Relaxed structures from a DFT study of atomic N adsorbed on GaN(0001), with NH2 on three in four of the top Ga atoms and NH3 on the rest

They can include metastable forms and reference structures, such as a clean host or a free molecule. Learned potentials proposed many of the starting structures, and made any amorphous part.

A slab (Ga48H36N61, net moment 3 μB), relaxed in r2SCAN+rVV10 with the first 57 atoms held:
145
Lattice="11.0056 0 0 -5.5028 9.5311 0 0 0 29" pbc="T T F"
H 1.828 0.011 5
H -0.904 1.588 5
H 1.828 3.165 5
H 7.331 3.188 5
H 4.598 4.766 5
H 7.33 6.342 5
H 1.827 6.365 5
H -0.904 7.942 5
H 1.828 9.52 5
N 7.339 0.003 6.02
N 4.586 1.588 5.954
N 10.085 1.588 6.02
N 1.836 3.18 6.02
N 7.339 3.174 6.02
N -0.917 4.766 5.954
N 4.582 4.766 6.02
N -3.667 6.357 6.02
N 1.836 6.351 6.02
N -0.921 7.942 6.02
N 4.586 7.943 5.954
N -3.667 9.528 6.02
Ga 3.708 0.068 6.603
Ga 0.917 1.588 6.64
Ga 6.341 1.589 6.604
Ga 3.708 3.109 6.603
Ga -1.795 3.245 6.604
Ga 0.839 4.766 6.603
Ga 6.42 4.766 6.64
Ga -1.795 6.286 6.603
Ga 3.708 6.422 6.603
Ga 0.917 7.943 6.64
Ga 6.342 7.943 6.603
Ga 3.708 9.463 6.604
N 3.668 0 8.56
N 9.171 0 8.56
N 0.917 1.589 8.56
N 6.42 1.589 8.56
N -1.834 3.177 8.56
N 3.668 3.177 8.56
N 0.917 4.766 8.56
N 6.42 4.766 8.56
N -1.834 6.354 8.56
N 3.668 6.354 8.56
N -4.586 7.943 8.56
N 0.917 7.943 8.56
Ga 1.834 0 9.198
Ga 7.337 0 9.198
Ga -0.917 1.589 9.198
Ga 4.586 1.589 9.198
Ga 1.834 3.177 9.198
Ga 7.337 3.177 9.198
Ga -0.917 4.766 9.198
Ga 4.586 4.766 9.198
Ga -3.668 6.354 9.198
Ga 1.834 6.354 9.198
Ga -0.917 7.943 9.198
Ga 4.586 7.943 9.198
N 4.589 4.769 11.147
N 1.831 6.359 11.149
N 1.833 9.529 11.149
N 1.828 0.003 11.157
N -0.914 1.585 11.154
N 4.584 1.592 11.155
N 1.83 3.17 11.151
N 7.336 3.18 11.151
N -0.913 4.76 11.16
N -3.666 6.351 11.163
N -0.913 7.945 11.16
N 4.586 7.946 11.163
Ga 3.661 0.006 11.774
Ga 9.163 0.006 11.792
Ga 0.913 1.589 11.807
Ga 6.423 1.587 11.779
Ga 3.664 3.186 11.777
Ga 9.17 3.167 11.786
Ga 0.928 4.765 11.783
Ga 6.416 4.76 11.788
Ga -1.825 6.35 11.772
Ga 3.664 6.351 11.78
Ga -4.585 7.944 11.784
Ga 0.926 7.946 11.797
N 3.656 0.014 13.741
N 6.422 1.59 13.73
N 3.668 3.198 13.729
N 9.169 3.162 13.746
N 0.937 4.765 13.739
N 3.656 6.35 13.732
N 9.156 0.001 13.754
N 0.914 1.584 13.766
N 6.42 4.766 13.75
N -1.813 6.346 13.762
N -4.579 7.933 13.773
N 0.922 7.952 13.759
Ga 4.587 1.612 14.286
Ga -0.892 4.737 14.305
Ga -3.656 6.341 14.31
Ga 4.57 7.933 14.3
Ga -0.908 7.964 14.31
Ga 1.827 0.007 14.411
Ga 7.33 0.014 14.432
Ga 10.088 1.574 14.412
Ga 1.841 3.172 14.394
Ga 7.336 3.172 14.387
Ga 4.586 4.781 14.391
Ga 1.829 6.361 14.41
N 1.898 0.015 16.345
N 7.18 0.18 16.339
N 10.104 1.392 16.33
N 4.574 1.746 16.297
N 1.732 3.188 16.318
N 7.36 3.315 16.313
N -0.795 4.578 16.307
N 4.531 4.713 16.32
N -3.438 6.134 16.346
N 1.939 6.424 16.324
N 4.43 8 16.311
N -1.053 8.211 16.274
H 4.519 2.755 16.532
H 0.087 4.05 16.506
H 7.622 5.102 16.521
H -1.796 8.893 16.506
H 6.419 3.537 16.628
H -1.607 4.053 16.644
H 3.772 5.31 16.647
H 3.521 7.552 16.553
H 4.483 9.009 16.564
H 1.045 0.447 16.698
H 3.756 1.27 16.682
H 5.441 1.336 16.663
H 9.214 1.642 16.747
H 1.826 2.242 16.678
H 7.492 2.373 16.685
H 2.529 3.675 16.718
H 1.751 5.52 16.746
H -2.564 6.546 16.703
H 1.239 7.033 16.739
H -3.66 8.604 16.724
H 0.973 9.066 16.684
H -0.231 2.023 16.759
H 5.348 5.089 16.789
H -0.746 5.482 16.794
H 5.148 7.509 16.84
H 2.513 9.497 16.868
H 6.825 6.489 16.953
N -0.839 7.344 17.215

A slab (Ga48H36N61, net moment 3 μB), relaxed in r2SCAN+rVV10 with the first 57 atoms held:
145
Lattice="11.0056 0 0 -5.5028 9.5311 0 0 0 29" pbc="T T F"
H 1.828 0.011 5
H -0.904 1.588 5
H 1.828 3.165 5
H 7.331 3.188 5
H 4.598 4.766 5
H 7.33 6.342 5
H 1.827 6.365 5
H -0.904 7.942 5
H 1.828 9.52 5
N 7.339 0.003 6.02
N 4.586 1.588 5.954
N 10.085 1.588 6.02
N 1.836 3.18 6.02
N 7.339 3.174 6.02
N -0.917 4.766 5.954
N 4.582 4.766 6.02
N -3.667 6.357 6.02
N 1.836 6.351 6.02
N -0.921 7.942 6.02
N 4.586 7.943 5.954
N -3.667 9.528 6.02
Ga 3.708 0.068 6.603
Ga 0.917 1.588 6.64
Ga 6.341 1.589 6.604
Ga 3.708 3.109 6.603
Ga -1.795 3.245 6.604
Ga 0.839 4.766 6.603
Ga 6.42 4.766 6.64
Ga -1.795 6.286 6.603
Ga 3.708 6.422 6.603
Ga 0.917 7.943 6.64
Ga 6.342 7.943 6.603
Ga 3.708 9.463 6.604
N 3.668 0 8.56
N 9.171 0 8.56
N 0.917 1.589 8.56
N 6.42 1.589 8.56
N -1.834 3.177 8.56
N 3.668 3.177 8.56
N 0.917 4.766 8.56
N 6.42 4.766 8.56
N -1.834 6.354 8.56
N 3.668 6.354 8.56
N -4.586 7.943 8.56
N 0.917 7.943 8.56
Ga 1.834 0 9.198
Ga 7.337 0 9.198
Ga -0.917 1.589 9.198
Ga 4.586 1.589 9.198
Ga 1.834 3.177 9.198
Ga 7.337 3.177 9.198
Ga -0.917 4.766 9.198
Ga 4.586 4.766 9.198
Ga -3.668 6.354 9.198
Ga 1.834 6.354 9.198
Ga -0.917 7.943 9.198
Ga 4.586 7.943 9.198
N 1.835 6.357 11.149
N 1.831 0.007 11.153
N -0.913 1.587 11.154
N 4.583 1.59 11.162
N 1.829 3.172 11.152
N 7.335 3.182 11.163
N -0.917 4.766 11.163
N 4.591 4.766 11.151
N -3.666 6.351 11.155
N -0.916 7.942 11.154
N 4.589 7.941 11.16
N 1.831 9.53 11.163
Ga 9.177 0.001 11.776
Ga 0.916 1.589 11.807
Ga 6.416 1.592 11.773
Ga -1.83 3.171 11.78
Ga 3.66 3.186 11.779
Ga 0.926 4.767 11.78
Ga 6.417 4.774 11.797
Ga 3.667 6.348 11.782
Ga -1.835 6.358 11.789
Ga -4.575 7.944 11.782
Ga 0.913 7.934 11.788
Ga -1.84 9.527 11.783
N 3.656 3.189 13.734
N 0.93 4.774 13.738
N 3.666 6.343 13.739
N -4.569 7.941 13.738
N 0.914 7.939 13.749
N -1.841 9.528 13.744
N 3.671 9.527 13.749
N 0.908 1.59 13.764
N 6.415 1.591 13.773
N 9.174 3.168 13.752
N 6.418 4.774 13.763
N -1.828 6.363 13.764
Ga 4.558 1.596 14.295
Ga 7.339 3.191 14.326
Ga -0.905 4.77 14.29
Ga 4.601 7.925 14.29
Ga 1.841 9.521 14.296
Ga 1.828 0.004 14.403
Ga 10.092 1.576 14.424
Ga 1.824 3.179 14.394
Ga 4.581 4.762 14.406
Ga -3.666 6.359 14.414
Ga 1.839 6.359 14.401
Ga -0.918 7.954 14.397
N 1.883 0.105 16.329
N 10.072 1.379 16.34
N 4.386 1.727 16.297
N 1.673 3.242 16.321
N 7.502 3.314 16.314
N -0.824 4.614 16.305
N 4.577 4.637 16.333
N 7.262 6.385 16.34
N 1.944 6.473 16.329
N 4.646 7.891 16.296
N -0.818 8.211 16.319
N 1.7 9.485 16.317
H 3.486 1.274 16.542
H 4.382 2.747 16.517
H 0.075 4.107 16.518
H 0.754 9.04 16.479
H 0.979 0.459 16.639
H -1.636 4.071 16.612
H 3.809 7.386 16.621
H 5.504 7.388 16.584
H 4.666 8.869 16.623
H 9.172 1.625 16.741
H 1.73 2.299 16.697
H 2.48 3.707 16.728
H 5.431 5.061 16.685
H 3.843 5.236 16.705
H 7.388 5.433 16.68
H -2.937 6.885 16.706
H 1.192 7.042 16.704
H -3.59 8.707 16.738
H -1.606 8.757 16.658
H 7.216 0.874 16.776
H 5.119 1.287 16.84
H -0.289 2.028 16.781
H -0.832 5.499 16.801
H 1.804 5.565 16.762
H 2.389 8.894 16.77
H -0.786 7.391 16.916
N 7.039 2.708 17.327
H 6.263 3.181 17.811

A slab (Ga48H36N61, net moment 1 μB), relaxed in r2SCAN+rVV10 with the first 57 atoms held:
145
Lattice="11.0056 0 0 -5.5028 9.5311 0 0 0 29" pbc="T T F"
H 1.828 0.011 5
H -0.904 1.588 5
H 1.828 3.165 5
H 7.331 3.188 5
H 4.598 4.766 5
H 7.33 6.342 5
H 1.827 6.365 5
H -0.904 7.942 5
H 1.828 9.52 5
N 7.339 0.003 6.02
N 4.586 1.588 5.954
N 10.085 1.588 6.02
N 1.836 3.18 6.02
N 7.339 3.174 6.02
N -0.917 4.766 5.954
N 4.582 4.766 6.02
N -3.667 6.357 6.02
N 1.836 6.351 6.02
N -0.921 7.942 6.02
N 4.586 7.943 5.954
N -3.667 9.528 6.02
Ga 3.708 0.068 6.603
Ga 0.917 1.588 6.64
Ga 6.341 1.589 6.604
Ga 3.708 3.109 6.603
Ga -1.795 3.245 6.604
Ga 0.839 4.766 6.603
Ga 6.42 4.766 6.64
Ga -1.795 6.286 6.603
Ga 3.708 6.422 6.603
Ga 0.917 7.943 6.64
Ga 6.342 7.943 6.603
Ga 3.708 9.463 6.604
N 3.668 0 8.56
N 9.171 0 8.56
N 0.917 1.589 8.56
N 6.42 1.589 8.56
N -1.834 3.177 8.56
N 3.668 3.177 8.56
N 0.917 4.766 8.56
N 6.42 4.766 8.56
N -1.834 6.354 8.56
N 3.668 6.354 8.56
N -4.586 7.943 8.56
N 0.917 7.943 8.56
Ga 1.834 0 9.198
Ga 7.337 0 9.198
Ga -0.917 1.589 9.198
Ga 4.586 1.589 9.198
Ga 1.834 3.177 9.198
Ga 7.337 3.177 9.198
Ga -0.917 4.766 9.198
Ga 4.586 4.766 9.198
Ga -3.668 6.354 9.198
Ga 1.834 6.354 9.198
Ga -0.917 7.943 9.198
Ga 4.586 7.943 9.198
N 1.835 0.004 11.14
N 7.331 0.001 11.142
N -0.914 1.588 11.139
N 4.589 1.587 11.147
N 1.829 3.172 11.133
N 7.337 3.182 11.142
N -0.92 4.767 11.147
N 4.596 4.764 11.136
N 1.835 6.361 11.135
N 7.333 6.351 11.144
N -0.915 7.938 11.142
N 4.585 7.944 11.145
Ga 9.166 0.005 11.782
Ga 0.916 1.589 11.8
Ga 6.428 1.597 11.791
Ga 3.663 3.183 11.772
Ga 9.17 3.171 11.789
Ga 0.924 4.768 11.773
Ga 6.423 4.764 11.814
Ga 3.67 6.345 11.779
Ga -1.842 6.356 11.793
Ga -4.581 7.946 11.785
Ga 0.918 7.942 11.8
Ga -1.834 9.524 11.784
N 9.157 0.005 13.725
N 0.915 1.588 13.737
N 6.428 1.6 13.747
N 3.658 3.185 13.703
N 9.175 3.167 13.735
N 0.93 4.771 13.707
N 3.673 6.338 13.717
N -1.849 6.354 13.746
N 0.917 7.94 13.739
N -4.585 7.957 13.731
N -1.828 9.52 13.734
N 6.428 4.76 13.756
Ga 4.577 1.601 14.274
Ga -0.903 4.763 14.284
Ga 4.576 7.94 14.283
Ga 1.84 0.013 14.392
Ga -0.91 1.577 14.4
Ga 1.829 3.181 14.386
Ga 7.35 3.179 14.432
Ga 4.59 4.755 14.402
Ga 1.845 6.353 14.391
Ga 7.313 6.364 14.416
Ga -0.91 7.929 14.395
Ga 1.823 9.526 14.391
N 7.259 0.06 16.313
N 1.976 0.168 16.297
N 10.11 1.413 16.314
N 4.522 1.678 16.26
N 1.719 3.211 16.298
N 7.608 3.5 16.32
N 4.556 4.568 16.305
N -0.804 4.724 16.27
N 1.937 6.421 16.303
N 7.083 6.422 16.306
N -0.839 7.744 16.303
N 4.517 7.882 16.27
H 4.559 2.687 16.532
H 0.024 4.153 16.534
H 3.619 7.439 16.542
H 8.202 0.27 16.635
H 5.314 1.165 16.646
H 3.629 1.261 16.559
H 1.808 2.237 16.594
H -1.701 4.313 16.586
H -0.694 5.682 16.614
H 1.047 6.823 16.604
H 5.318 7.3 16.568
H 4.585 8.846 16.621
H -0.103 1.93 16.685
H 9.306 1.908 16.691
H 2.563 3.643 16.668
H 5.469 4.838 16.662
H 3.915 5.238 16.719
H 1.914 5.482 16.689
H 7.436 5.571 16.741
H -1.732 7.453 16.684
H 1.589 8.657 16.674
H -2.927 8.99 16.698
H 1.088 0.133 16.785
H -3.566 7.231 16.795
H -0.535 8.555 16.828
H 7.033 1.734 17.189
N 7.181 2.742 17.332
H 7.483 3.028 18.256

A slab (Ga48H36N61, net moment 1 μB), relaxed in r2SCAN+rVV10 with the first 57 atoms held:
145
Lattice="11.0056 0 0 -5.5028 9.5311 0 0 0 29" pbc="T T F"
H 1.828 0.011 5
H -0.904 1.588 5
H 1.828 3.165 5
H 7.331 3.188 5
H 4.598 4.766 5
H 7.33 6.342 5
H 1.827 6.365 5
H -0.904 7.942 5
H 1.828 9.52 5
N 7.339 0.003 6.02
N 4.586 1.588 5.954
N 10.085 1.588 6.02
N 1.836 3.18 6.02
N 7.339 3.174 6.02
N -0.917 4.766 5.954
N 4.582 4.766 6.02
N -3.667 6.357 6.02
N 1.836 6.351 6.02
N -0.921 7.942 6.02
N 4.586 7.943 5.954
N -3.667 9.528 6.02
Ga 3.708 0.068 6.603
Ga 0.917 1.588 6.64
Ga 6.341 1.589 6.604
Ga 3.708 3.109 6.603
Ga -1.795 3.245 6.604
Ga 0.839 4.766 6.603
Ga 6.42 4.766 6.64
Ga -1.795 6.286 6.603
Ga 3.708 6.422 6.603
Ga 0.917 7.943 6.64
Ga 6.342 7.943 6.603
Ga 3.708 9.463 6.604
N 3.668 0 8.56
N 9.171 0 8.56
N 0.917 1.589 8.56
N 6.42 1.589 8.56
N -1.834 3.177 8.56
N 3.668 3.177 8.56
N 0.917 4.766 8.56
N 6.42 4.766 8.56
N -1.834 6.354 8.56
N 3.668 6.354 8.56
N -4.586 7.943 8.56
N 0.917 7.943 8.56
Ga 1.834 0 9.198
Ga 7.337 0 9.198
Ga -0.917 1.589 9.198
Ga 4.586 1.589 9.198
Ga 1.834 3.177 9.198
Ga 7.337 3.177 9.198
Ga -0.917 4.766 9.198
Ga 4.586 4.766 9.198
Ga -3.668 6.354 9.198
Ga 1.834 6.354 9.198
Ga -0.917 7.943 9.198
Ga 4.586 7.943 9.198
N 1.835 0.002 11.145
N 7.333 -0.001 11.134
N -0.911 1.587 11.138
N 4.583 1.587 11.143
N 1.829 3.173 11.139
N 7.338 3.183 11.137
N -0.918 4.765 11.149
N 4.591 4.764 11.135
N -3.667 6.354 11.146
N 1.829 6.361 11.136
N -0.914 7.941 11.142
N 4.589 7.944 11.147
Ga 9.164 0.006 11.777
Ga 0.918 1.587 11.806
Ga 6.423 1.592 11.779
Ga 3.664 3.181 11.778
Ga 9.171 3.168 11.786
Ga 0.923 4.768 11.782
Ga 6.421 4.765 11.797
Ga 3.663 6.348 11.771
Ga -1.831 6.357 11.793
Ga -4.578 7.944 11.79
Ga 0.917 7.949 11.806
Ga -1.833 9.524 11.792
N 9.163 0.003 13.717
N 0.921 1.585 13.746
N 6.425 1.599 13.713
N 3.663 3.186 13.717
N 9.173 3.159 13.73
N 0.926 4.771 13.726
N 6.42 4.77 13.736
N 3.657 6.345 13.709
N -1.834 6.351 13.749
N 0.916 7.959 13.74
N -1.828 9.523 13.74
N -4.579 7.947 13.751
Ga 4.592 1.597 14.288
Ga -0.911 4.752 14.298
Ga 4.573 7.936 14.264
Ga 1.849 0.013 14.415
Ga 7.34 0.018 14.409
Ga 10.096 1.57 14.4
Ga 1.833 3.179 14.393
Ga 7.337 3.185 14.398
Ga 4.585 4.768 14.378
Ga 1.825 6.37 14.39
Ga 7.332 6.353 14.391
Ga -0.911 7.937 14.427
N 1.987 0.119 16.315
N 7.26 0.221 16.302
N 10.135 1.35 16.308
N 4.574 1.705 16.279
N 1.708 3.194 16.307
N 7.432 3.25 16.31
N -0.881 4.588 16.286
N 4.562 4.708 16.299
N -3.546 6.339 16.303
N 1.923 6.456 16.302
N 4.419 7.97 16.262
N -0.64 8.178 16.314
H 4.531 2.704 16.543
H -0.03 4.038 16.521
H 3.502 7.532 16.501
H 4.499 8.973 16.535
H 3.74 1.202 16.607
H 5.423 1.271 16.647
H 1.856 2.229 16.609
H 7.417 2.265 16.599
H -1.747 4.092 16.562
H 5.393 5.183 16.642
H 3.789 5.278 16.64
H 1.211 7.113 16.615
H 1.006 9.129 16.618
H 9.285 1.713 16.728
H -0.124 1.914 16.703
H 6.553 3.608 16.674
H 2.49 3.699 16.714
H 7.429 5.407 16.708
H 1.683 5.571 16.738
H 5.137 7.424 16.72
H -2.999 8.874 16.712
H 1.084 0.16 16.777
H -0.837 5.489 16.768
H 6.853 6.951 16.829
H 2.592 9.511 16.817
H -2.13 6.982 17.057
N -1.218 7.45 17.277
H -1.066 7.79 18.221

A slab (Ga48H36N61, net moment 3 μB), relaxed in r2SCAN+rVV10 with the first 57 atoms held:
145
Lattice="11.0056 0 0 -5.5028 9.5311 0 0 0 29" pbc="T T F"
H 1.828 0.011 5
H -0.904 1.588 5
H 1.828 3.165 5
H 7.331 3.188 5
H 4.598 4.766 5
H 7.33 6.342 5
H 1.827 6.365 5
H -0.904 7.942 5
H 1.828 9.52 5
N 7.339 0.003 6.02
N 4.586 1.588 5.954
N 10.085 1.588 6.02
N 1.836 3.18 6.02
N 7.339 3.174 6.02
N -0.917 4.766 5.954
N 4.582 4.766 6.02
N -3.667 6.357 6.02
N 1.836 6.351 6.02
N -0.921 7.942 6.02
N 4.586 7.943 5.954
N -3.667 9.528 6.02
Ga 3.708 0.068 6.603
Ga 0.917 1.588 6.64
Ga 6.341 1.589 6.604
Ga 3.708 3.109 6.603
Ga -1.795 3.245 6.604
Ga 0.839 4.766 6.603
Ga 6.42 4.766 6.64
Ga -1.795 6.286 6.603
Ga 3.708 6.422 6.603
Ga 0.917 7.943 6.64
Ga 6.342 7.943 6.603
Ga 3.708 9.463 6.604
N 3.668 0 8.56
N 9.171 0 8.56
N 0.917 1.589 8.56
N 6.42 1.589 8.56
N -1.834 3.177 8.56
N 3.668 3.177 8.56
N 0.917 4.766 8.56
N 6.42 4.766 8.56
N -1.834 6.354 8.56
N 3.668 6.354 8.56
N -4.586 7.943 8.56
N 0.917 7.943 8.56
Ga 1.834 0 9.198
Ga 7.337 0 9.198
Ga -0.917 1.589 9.198
Ga 4.586 1.589 9.198
Ga 1.834 3.177 9.198
Ga 7.337 3.177 9.198
Ga -0.917 4.766 9.198
Ga 4.586 4.766 9.198
Ga -3.668 6.354 9.198
Ga 1.834 6.354 9.198
Ga -0.917 7.943 9.198
Ga 4.586 7.943 9.198
N 1.836 0.003 11.144
N -0.912 1.586 11.137
N 4.586 1.587 11.146
N 1.83 3.172 11.136
N 7.337 3.183 11.137
N -0.919 4.766 11.146
N 4.592 4.765 11.136
N 1.832 6.36 11.136
N 7.334 6.354 11.144
N -0.915 7.94 11.144
N 4.587 7.944 11.146
N 1.829 9.528 11.137
Ga 9.164 0.004 11.782
Ga 0.916 1.588 11.803
Ga 6.427 1.593 11.782
Ga 3.665 3.182 11.777
Ga 9.171 3.169 11.782
Ga 0.923 4.767 11.777
Ga 6.421 4.766 11.804
Ga 3.667 6.349 11.777
Ga -1.839 6.356 11.792
Ga -4.582 7.946 11.791
Ga 0.917 7.944 11.804
Ga -1.833 9.526 11.791
N 9.156 0.005 13.723
N 0.917 1.587 13.742
N 6.432 1.6 13.723
N 3.662 3.185 13.714
N 9.175 3.162 13.723
N 0.927 4.767 13.715
N 6.422 4.767 13.743
N -1.845 6.35 13.746
N 3.665 6.345 13.714
N 0.915 7.944 13.743
N -4.584 7.954 13.745
N -1.825 9.524 13.745
Ga 4.592 1.603 14.285
Ga -0.908 4.753 14.286
Ga 4.571 7.941 14.286
Ga 1.843 0.015 14.401
Ga 7.323 0.003 14.399
Ga 10.093 1.575 14.399
Ga 1.832 3.179 14.393
Ga 7.346 3.188 14.399
Ga 4.585 4.763 14.392
Ga 1.838 6.355 14.393
Ga 7.32 6.356 14.406
Ga -0.91 7.927 14.404
N 7.179 0.072 16.314
N 1.986 0.161 16.304
N 10.106 1.414 16.313
N 4.645 1.699 16.275
N 1.734 3.195 16.305
N 7.479 3.278 16.313
N -0.851 4.66 16.277
N 4.62 4.668 16.305
N 1.904 6.431 16.305
N 7.12 6.402 16.308
N -0.846 7.729 16.306
N 4.464 7.939 16.277
H 4.691 2.704 16.536
H -0.004 4.117 16.538
H 3.571 7.476 16.538
H 5.484 1.184 16.59
H 3.788 1.286 16.65
H 1.844 2.218 16.587
H -1.717 4.19 16.59
H 5.412 5.252 16.587
H 1.003 6.824 16.588
H 5.251 7.402 16.649
H 4.489 8.924 16.589
H 8.039 0.448 16.706
H -0.065 1.864 16.678
H 9.352 1.972 16.706
H 7.376 2.345 16.705
H 2.555 3.644 16.701
H 6.67 3.773 16.679
H 3.821 5.154 16.701
H 1.882 5.495 16.7
H -0.778 5.609 16.65
H -3.65 7.301 16.71
H -1.738 7.48 16.715
H 1.652 8.655 16.679
H -2.848 9.04 16.694
H 1.123 0.08 16.828
H 7.617 5.685 16.825
H -0.471 8.515 16.826
N -1.728 9.491 18.99
